Relaxed point defects in CuBSi2ZnAl2GeN8 (P2)

Each is one defect in a periodic cell, named by the atoms that it adds and removes. Nearby atoms may have rearranged, and its site needn't be the most stable one. Unless it was free, the lattice is the bulk crystal's, which may come from another functional.

Fe in place of one Al atom (Al11B6Cu6FeGe6N48Si12Zn6, charge -1, atomic moments summing to 3.7 μB), loosely relaxed in r2SCAN:
96
Lattice="-4.3397 0 -8.6916 4.3409 8.1793 -4.335 4.3409 -8.1793 -4.335" pbc="T T T"
Zn 2.179 -4.058 -15.196
Si 2.177 -0.037 -15.195
N 1.295 -1.134 -14.192
N 3.135 1.054 -14.247
N 3.398 -3.09 -13.899
B 0.021 -4.046 -13.043
Si 2.181 -2.125 -13.037
Cu 0.011 -0.046 -13.012
Cu 4.34 -0.037 -13.017
Al 2.174 2.109 -13.018
B 0.003 4.131 -13.025
N 1.02 -3.136 -12.256
N 0.949 5.089 -12.152
N -0.894 -5.004 -12.123
N -0.903 3.164 -12.116
N 3.439 3.153 -12.083
N 3.063 -1.149 -11.861
N 1.211 -7.125 -11.802
N 1.228 1.043 -11.789
N 5.563 1.046 -11.794
Ge 0.002 -6.049 -10.857
Zn -2.123 -4.012 -10.86
Zn 2.128 -4.013 -10.855
Fe 0.003 -2.051 -10.858
Ge 0.002 2.103 -10.858
Zn 2.167 4.121 -10.854
Al 0.004 6.082 -10.857
Al 4.336 -2.11 -10.849
Si 2.185 -0.051 -10.831
Si 6.513 -0.05 -10.847
Ge 4.353 2.111 -10.84
N -3.058 -1.148 -9.854
N -1.222 1.043 -9.926
N 3.152 1.055 -9.897
N 5.622 -1.148 -9.839
N 1.284 7.043 -9.843
N 1.37 -1.079 -9.744
N 0.899 -5.005 -9.592
N 0.908 3.164 -9.599
N 5.255 3.173 -9.588
N -1.014 -3.136 -9.459
N 3.383 -3.097 -9.534
N 3.374 5.088 -9.544
Al 2.167 -6.065 -8.686
B -0.015 -4.046 -8.673
B 4.343 -4.048 -8.679
Si -2.175 -2.125 -8.678
Si 2.194 -2.114 -8.658
Si 6.513 -2.117 -8.673
Cu -0.005 -0.047 -8.703
Cu 4.353 -0.032 -8.665
Al -2.169 2.108 -8.697
Al 2.176 2.1 -8.681
Al 6.521 2.114 -8.672
B 0.003 4.13 -8.691
B 4.344 4.132 -8.679
Si 2.173 6.061 -8.685
N 3.432 -5.006 -7.769
N 0.973 -3.094 -7.818
N 5.312 -3.091 -7.814
N -0.906 3.178 -7.773
N 3.438 3.174 -7.765
N 0.969 5.089 -7.826
N -1.289 -1.134 -7.523
N 3.09 -1.143 -7.49
N 7.403 -1.137 -7.515
N 1.214 1.054 -7.453
N 3.064 7.031 -7.519
N 5.564 1.059 -7.447
Ge 4.334 -6.069 -6.518
Zn 2.173 -4.049 -6.511
Al -0.009 -2.108 -6.533
Al 4.354 -2.107 -6.491
Si -2.171 -0.037 -6.52
Si 2.173 -0.044 -6.512
Ge -0.001 2.123 -6.521
Ge 4.348 2.123 -6.503
Zn 2.173 4.128 -6.511
Al 4.35 6.07 -6.51
N 3.124 -7.134 -5.565
N -1.218 1.059 -5.576
N 3.132 1.054 -5.57
N 1.255 -1.142 -5.534
N 5.247 -5.026 -5.275
N 0.908 3.173 -5.258
N 3.373 -3.093 -5.206
N 5.251 3.178 -5.249
N 3.376 5.09 -5.197
Si 2.152 -2.113 -4.366
Cu -0.008 -0.032 -4.358
Al 2.17 2.099 -4.343
Cu 4.346 8.143 -4.341
N 0.963 -3.095 -3.489
N 2.975 -1.078 -3.279
N 1.194 1.055 -3.126
Si 2.161 -0.051 -2.193

Fe in place of one Al atom (Al11B6Cu6FeGe6N48Si12Zn6, charge +1, atomic moments summing to 3.7 μB), loosely relaxed in r2SCAN:
96
Lattice="-4.3397 0 -8.6916 4.3409 8.1793 -4.335 4.3409 -8.1793 -4.335" pbc="T T T"
Zn 2.177 -4.053 -15.196
N 3.133 1.052 -14.251
N 1.286 -1.128 -14.182
N 3.386 -3.088 -13.888
Si 2.19 -2.114 -13.033
Cu -0.03 -0.064 -12.979
Cu 4.347 -0.027 -13.025
Al 2.179 2.12 -13.029
N 0.996 -3.105 -12.203
N 0.961 5.091 -12.162
N -0.902 -5.002 -12.118
N -0.901 3.17 -12.117
N 3.44 3.17 -12.101
N 3.074 -1.139 -11.864
N 1.213 -7.126 -11.798
N 1.218 1.048 -11.805
N 5.559 1.048 -11.795
Ge 0.002 -6.049 -10.858
Zn -2.154 -4.037 -10.867
Fe 0.003 -2.057 -10.857
Si 2.203 -0.027 -10.86
Ge 0.003 2.122 -10.858
Ge 4.356 2.129 -10.85
Zn 2.169 4.126 -10.854
Al 0.003 6.074 -10.857
Zn 2.16 -4.039 -10.848
Al 4.345 -2.115 -10.849
Si 6.513 -0.049 -10.846
N -3.067 -1.138 -9.851
N -1.212 1.048 -9.91
N 3.148 1.063 -9.906
N 1.346 -1.099 -9.796
N 5.622 -1.145 -9.837
N 1.284 7.04 -9.846
N 0.907 -5.003 -9.597
N 0.906 3.169 -9.598
N 5.25 3.177 -9.589
N -0.99 -3.105 -9.512
N 3.384 -3.094 -9.536
N 3.373 5.086 -9.542
Al 2.175 -6.065 -8.684
B 0.015 -4.051 -8.675
B 4.349 -4.049 -8.678
Si -2.184 -2.114 -8.682
Si 2.198 -2.134 -8.661
Si 6.515 -2.121 -8.674
Cu 0.037 -0.065 -8.737
Cu 4.342 -0.039 -8.682
Al -2.174 2.119 -8.687
Al 2.175 2.111 -8.684
Al 6.513 2.113 -8.674
B 0.004 4.135 -8.685
B 4.338 4.13 -8.68
Si 2.171 6.057 -8.684
N 3.437 -5.002 -7.768
N 0.974 -3.095 -7.826
N 5.313 -3.093 -7.816
N -0.905 3.177 -7.77
N 3.433 3.169 -7.761
N 0.968 5.09 -7.825
N 3.084 -1.153 -7.505
N -1.279 -1.128 -7.533
N 7.403 -1.14 -7.511
N 1.208 1.027 -7.466
N 5.551 1.049 -7.455
N 3.063 7.035 -7.521
Ge 4.331 -6.051 -6.508
Zn 2.173 -4.056 -6.512
Al -0.011 -2.12 -6.527
Al 4.357 -2.119 -6.496
Si 2.173 -0.066 -6.512
Si -2.169 -0.039 -6.515
Si 6.514 -0.04 -6.509
Ge 0 2.124 -6.516
Ge 4.347 2.123 -6.508
Zn 2.172 4.131 -6.512
Al 4.341 6.066 -6.509
N 3.128 -7.132 -5.563
N -1.205 1.049 -5.568
N 3.138 1.027 -5.558
N 1.261 -1.153 -5.519
N 5.246 -5.008 -5.257
N 0.913 3.169 -5.262
N 5.25 3.178 -5.254
N 3.372 -3.094 -5.198
N 3.377 5.09 -5.198
Si 2.148 -2.133 -4.362
B 4.331 -4.051 -4.348
Cu 0.003 -0.039 -4.341
Al 2.171 2.11 -4.34
B 4.341 4.136 -4.339
Cu 4.339 8.152 -4.332
N 0.961 -3.093 -3.487
N 3 -1.099 -3.227
N 1.197 1.062 -3.118
Si 2.143 -0.027 -2.163

Fe in place of one Al atom (Al11B6Cu6FeGe6N48Si12Zn6, charge -3, atomic moments summing to 2 μB), loosely relaxed in r2SCAN:
96
Lattice="-4.3397 0 -8.6916 4.3409 8.1793 -4.335 4.3409 -8.1793 -4.335" pbc="T T T"
Si 2.216 -0.008 -15.185
Zn 2.183 -4.082 -15.124
N 3.166 1.118 -14.313
N 1.293 -1.12 -14.191
N 3.4 -3.066 -13.869
N 0.907 3.177 -13.926
Cu 4.307 -0.016 -13.087
Al 2.22 2.098 -13.057
Si 2.171 -2.11 -13.026
Cu 0.013 -0.032 -13.005
B -0.004 4.127 -13.005
N 0.925 -3.031 -12.191
N 0.961 5.099 -12.155
N -0.902 3.17 -12.092
N 3.423 3.19 -12.081
N 3.074 -1.148 -11.857
N 1.008 -7.551 -11.762
N 5.533 1.022 -11.801
N 1.245 1.06 -11.807
Ge 0.261 -5.966 -11.09
Zn 2.098 -4.162 -10.983
Al -0.004 -2.093 -10.853
Si 2.176 -0.048 -10.86
Ge 4.338 2.111 -10.858
Zn -2.158 -4.063 -10.849
Al 4.324 -2.147 -10.846
Si 6.502 -0.052 -10.84
Si -2.155 -0.024 -10.819
Ge -0.009 2.094 -10.818
Zn 2.165 4.135 -10.846
Al 0.007 6.111 -10.843
N -3.037 -1.18 -9.858
N -1.155 0.998 -9.914
N 3.13 1.044 -9.901
N 1.295 -1.15 -9.846
N 5.607 -1.16 -9.841
N 1.315 6.975 -9.784
N 0.935 3.181 -9.603
N 5.237 3.17 -9.595
N 0.903 -4.986 -9.52
N -0.959 -3.09 -9.537
N 3.367 -3.102 -9.532
N 3.395 5.077 -9.519
Al 2.152 -6.075 -8.692
B 0.012 -4.052 -8.668
B 4.324 -4.058 -8.672
Si -2.157 -2.123 -8.675
Si 2.177 -2.133 -8.687
Si 6.494 -2.131 -8.662
Cu -0.013 -0.036 -8.662
Cu 4.339 -0.041 -8.679
Al 2.168 2.103 -8.677
Al 6.5 2.117 -8.664
B 0.032 4.141 -8.663
B 4.346 4.129 -8.669
Si 2.204 6.047 -8.646
Fe -2.364 2.043 -8.46
N 3.415 -5.02 -7.772
N 0.972 -3.076 -7.803
N 5.297 -3.099 -7.813
N 3.441 3.162 -7.752
N 1.016 5.098 -7.794
N -0.792 3.269 -7.739
N -1.248 -1.2 -7.497
N 7.367 -1.17 -7.507
N 3.055 -1.138 -7.515
N 1.222 1.048 -7.451
N 5.54 1.04 -7.454
N 3.081 7.041 -7.498
Ge 4.344 -6.031 -6.468
Zn 2.177 -4.056 -6.515
Al 0.016 -2.119 -6.496
Al 4.353 -2.092 -6.509
Si -2.183 -0.111 -6.507
Si 2.164 -0.039 -6.506
Ge -0.03 2.134 -6.543
Ge 4.35 2.109 -6.488
Zn 2.163 4.097 -6.483
Al 4.344 6.074 -6.48
N 3.083 -7.113 -5.575
N -1.241 1.042 -5.593
N 1.259 -1.117 -5.49
N 3.125 1.048 -5.548
N 5.153 -4.896 -5.285
N 3.326 -3.025 -5.223
N 0.905 3.151 -5.229
N 3.368 5.075 -5.185
Cu 4.25 8.067 -4.475
B 4.286 -3.999 -4.375
Si 2.147 -2.09 -4.328
Cu -0.015 0.001 -4.333
Al 2.161 2.103 -4.307
N 3.362 -4.947 -3.465
N 0.952 -3.081 -3.472
N 3.047 -1.136 -3.175
N 1.204 1.051 -3.082

Fe in place of one Al atom (Al11B6Cu6FeGe6N48Si12Zn6, charge -2, atomic moments summing to 2.8 μB), loosely relaxed in r2SCAN:
96
Lattice="-4.3397 0 -8.6916 4.3409 8.1793 -4.335 4.3409 -8.1793 -4.335" pbc="T T T"
Zn 2.18 -4.062 -15.188
Si 2.176 -0.041 -15.19
N 1.296 -1.137 -14.192
N 3.136 1.052 -14.246
N 3.396 -3.089 -13.895
B 0.021 -4.044 -13.04
Si 2.157 -2.135 -13.019
Cu 0.027 -0.037 -13.003
Cu 4.336 -0.044 -13.012
Al 2.176 2.12 -13.022
B 0.007 4.133 -13.03
N 1.003 -3.149 -12.265
N 0.951 5.092 -12.156
N -0.895 -5.015 -12.127
N 3.445 3.148 -12.08
N -0.903 3.168 -12.121
N 3.058 -1.154 -11.858
N 1.211 -7.127 -11.803
N 5.564 1.039 -11.795
N 1.233 1.068 -11.791
Ge 0.002 -6.048 -10.857
Zn -2.085 -3.977 -10.871
Fe -0.003 -1.919 -10.852
Si -2.133 -0.081 -10.882
Ge 0.002 2.109 -10.857
Zn 2.166 4.118 -10.863
Al 0.003 6.077 -10.858
Zn 2.092 -3.978 -10.846
Al 4.326 -2.109 -10.845
Si 2.143 -0.074 -10.83
Si 6.513 -0.055 -10.847
Ge 4.346 2.099 -10.839
N -3.057 -1.154 -9.856
N 3.145 1.047 -9.905
N -1.227 1.067 -9.922
N 5.621 -1.151 -9.838
N 1.283 7.042 -9.842
N 1.398 -1.058 -9.686
N 0.902 -5.015 -9.588
N 0.908 3.168 -9.595
N 5.253 3.164 -9.588
N 3.384 -3.099 -9.526
N 3.371 5.085 -9.547
N -0.999 -3.153 -9.448
Al 2.167 -6.07 -8.687
B 4.342 -4.053 -8.677
B -0.015 -4.046 -8.675
Si -2.15 -2.132 -8.699
Si 6.513 -2.12 -8.673
Cu -0.019 -0.039 -8.713
Cu 4.347 -0.027 -8.667
Al -2.171 2.119 -8.694
Al 2.175 2.09 -8.687
Al 6.52 2.109 -8.671
B -0.001 4.132 -8.686
B 4.344 4.128 -8.682
Si 2.173 6.059 -8.685
Si 2.195 -2.115 -8.642
N 3.435 -5.017 -7.769
N 0.979 -3.106 -7.808
N 5.315 -3.094 -7.811
N -0.909 3.185 -7.765
N 3.436 3.172 -7.768
N 0.968 5.091 -7.822
N -1.29 -1.136 -7.523
N 3.104 -1.145 -7.475
N 7.403 -1.138 -7.515
N 3.064 7.029 -7.52
N 1.215 1.058 -7.45
N 5.565 1.056 -7.445
Ge 4.343 -6.082 -6.519
Zn 2.173 -4.061 -6.512
Al -0.013 -2.114 -6.543
Al 4.357 -2.113 -6.481
Si -2.17 -0.041 -6.525
Si 2.173 -0.045 -6.511
Ge -0.002 2.125 -6.521
Ge 4.349 2.126 -6.502
Zn 2.172 4.125 -6.511
Al 4.359 6.07 -6.514
N 3.122 -7.14 -5.564
N -1.219 1.056 -5.578
N 3.132 1.059 -5.575
N 1.24 -1.145 -5.549
N 5.241 -5.031 -5.277
N 0.91 3.171 -5.254
N 5.255 3.186 -5.259
N 3.367 -3.106 -5.217
N 3.377 5.091 -5.202
Si 2.152 -2.114 -4.383
Cu -0.002 -0.027 -4.355
Al 2.171 2.088 -4.335
Cu 4.349 8.135 -4.344
N 0.961 -3.097 -3.499
N 2.949 -1.056 -3.342
N 1.204 1.044 -3.116

Fe in place of one Al atom (Al11B6Cu6FeGe6N48Si12Zn6, atomic moments summing to 4.7 μB), loosely relaxed in r2SCAN:
96
Lattice="-4.3397 0 -8.6916 4.3409 8.1793 -4.335 4.3409 -8.1793 -4.335" pbc="T T T"
Zn 2.177 -4.054 -15.197
Si 2.176 -0.039 -15.196
N 1.287 -1.133 -14.185
N 3.133 1.052 -14.248
N 3.391 -3.091 -13.892
Si 2.19 -2.115 -13.038
Cu -0.009 -0.067 -12.986
Cu 4.345 -0.032 -13.021
Al 2.177 2.112 -13.022
N 1.005 -3.117 -12.22
N 0.956 5.089 -12.158
N -0.898 -5.001 -12.117
N -0.904 3.167 -12.117
N 3.441 3.167 -12.095
N 3.069 -1.147 -11.862
N 1.213 -7.127 -11.802
N 1.221 1.047 -11.797
N 5.561 1.05 -11.795
Ge 0.002 -6.057 -10.857
Zn -2.154 -4.036 -10.864
Zn 2.159 -4.038 -10.85
Fe 0.003 -2.072 -10.858
Si 2.198 -0.035 -10.853
Ge 0.002 2.114 -10.858
Zn 2.169 4.125 -10.852
Al 0.003 6.08 -10.857
Al 4.347 -2.108 -10.85
Si 6.513 -0.046 -10.847
Ge 4.354 2.119 -10.845
N -3.063 -1.146 -9.852
N -1.216 1.046 -9.917
N 3.148 1.058 -9.904
N 1.351 -1.098 -9.791
N 5.623 -1.143 -9.838
N 1.284 7.04 -9.846
N 0.903 -5.001 -9.598
N 0.909 3.166 -9.599
N 5.254 3.177 -9.589
N -0.998 -3.117 -9.495
N 3.384 -3.093 -9.539
N 3.375 5.088 -9.541
Al 2.171 -6.068 -8.687
B 0 -4.047 -8.675
B 4.345 -4.048 -8.68
Si -2.184 -2.115 -8.677
Si 2.196 -2.121 -8.662
Si 6.513 -2.116 -8.674
Cu 0.015 -0.068 -8.728
Cu 4.349 -0.032 -8.672
Al -2.173 2.111 -8.694
Al 2.178 2.104 -8.682
Al 6.517 2.11 -8.672
B 0.005 4.132 -8.689
B 4.342 4.131 -8.679
Si 2.173 6.063 -8.684
N 3.434 -5.002 -7.769
N 0.971 -3.089 -7.824
N 5.311 -3.091 -7.817
N -0.904 3.175 -7.774
N 3.438 3.172 -7.761
N 0.969 5.089 -7.827
N -1.281 -1.133 -7.529
N 3.081 -1.144 -7.502
N 7.402 -1.139 -7.512
N 1.209 1.039 -7.465
N 3.062 7.036 -7.52
N 5.559 1.054 -7.447
Ge 4.333 -6.06 -6.512
Zn 2.173 -4.049 -6.511
Al -0.008 -2.109 -6.523
Al 4.353 -2.108 -6.5
Si -2.171 -0.04 -6.518
Si 2.173 -0.048 -6.512
Ge 0.002 2.118 -6.519
Ge 4.345 2.118 -6.504
Zn 2.173 4.13 -6.511
Al 4.34 6.072 -6.509
N 3.126 -7.13 -5.564
N 3.137 1.039 -5.559
N -1.213 1.054 -5.577
N 1.263 -1.143 -5.522
N 5.246 -5.012 -5.263
N 0.909 3.171 -5.262
N 3.374 -3.088 -5.199
N 5.25 3.176 -5.249
N 3.376 5.09 -5.196
Si 2.15 -2.12 -4.361
Cu -0.004 -0.033 -4.351
B 4.345 -4.046 -4.348
Al 2.169 2.103 -4.342
B 4.34 4.133 -4.335
Cu 4.341 8.148 -4.336
N 0.962 -3.091 -3.485
N 2.995 -1.098 -3.232
N 1.197 1.058 -3.12
Si 2.148 -0.035 -2.17
